Relaxed crystal structures

Ho2SCl2 (R-3m), relaxed in vdW-DF3-opt2:
{"group": "R-3m", "cell": {"a": 3.83, "c": 27.176}, "sites": [["Ho", "6c", 0, 0, 0.3871], ["S", "3a", 0, 0, 0], ["Cl", "6c", 0, 0, 0.219]]}

Pt2HgPo3 (P-3m1), relaxed in vdW-DF3-opt2:
{"group": "P-3m1", "cell": {"a": 8.186, "c": 5.546}, "sites": [["Pt", "1a", 0, 0, 0], ["Pt", "3e", 0.5, 0, 0], ["Hg", "2d", "1/3", "2/3", 0.2949], ["Po", "6i", 0.1713, 0.8287, 0.7437]]}

La4Ir2I3 (P-3m1), relaxed in vdW-DF3-opt2:
{"group": "P-3m1", "cell": {"a": 4.216, "c": 19.161}, "sites": [["La", "2c", 0, 0, 0.2969], ["La", "2d", "1/3", "2/3", 0.1332], ["Ir", "2d", "1/3", "2/3", 0.7893], ["I", "1a", 0, 0, 0], ["I", "2d", "1/3", "2/3", 0.4131]]}

La4Ir2I3 (R-3m), relaxed in vdW-DF3-opt2:
{"group": "R-3m", "cell": {"a": 4.133, "c": 59.366}, "sites": [["La", "6c", 0, 0, 0.3759], ["La", "6c", 0, 0, 0.4342], ["Ir", "6c", 0, 0, 0.7372], ["I", "3a", 0, 0, 0], ["I", "6c", 0, 0, 0.1386]]}

Pd5BiSe2 (I4/mmm), relaxed in vdW-DF3-opt2:
{"group": "I4/mmm", "cell": {"a": 4.167, "c": 17.431}, "sites": [["Pd", "2a", 0, 0, 0], ["Pd", "8g", 0, 0.5, 0.1153], ["Bi", "2b", 0, 0, 0.5], ["Se", "4e", 0, 0, 0.1931]]}

NbSe5 (Cmcm), relaxed in vdW-DF3-opt2:
{"group": "Cmcm", "cell": {"a": 3.513, "b": 13.419, "c": 12.497}, "sites": [["Nb", "4c", 0, 0.1991, 0.25], ["Se", "4c", 0, 0.8452, 0.25], ["Se", "8f", 0, 0.2935, 0.0628], ["Se", "8f", 0, 0.424, 0.6556]]}

NbSe5 (P-1), relaxed in vdW-DF3-opt2:
{"group": "P-1", "cell": {"a": 6.517, "b": 7.293, "c": 7.347, "alpha": 90.66, "beta": 119.41, "gamma": 75.8}, "sites": [["Nb", "2i", 0.2522, -0.0014, -0.0015], ["Se", "2i", 0.8009, 0.2287, 0.7512], ["Se", "2i", 0.9991, 0.2612, 0.1244], ["Se", "2i", 0.4058, 0.2989, 0.9788], ["Se", "2i", 0.3431, -0.0548, 0.681], ["Se", "2i", 0.1985, 0.406, 0.559]]}

ZrTiTe4 (P2/m), relaxed in vdW-DF3-opt2:
{"group": "P2/m", "cell": {"a": 6.659, "b": 3.833, "c": 6.565, "beta": 90.04}, "sites": [["Zr", "1a", 0, 0, 0], ["Ti", "1e", 0.5, 0.5, 0], ["Te", "2m", 0.3437, 0, 0.2639], ["Te", "2n", 0.1768, 0.5, 0.726]]}
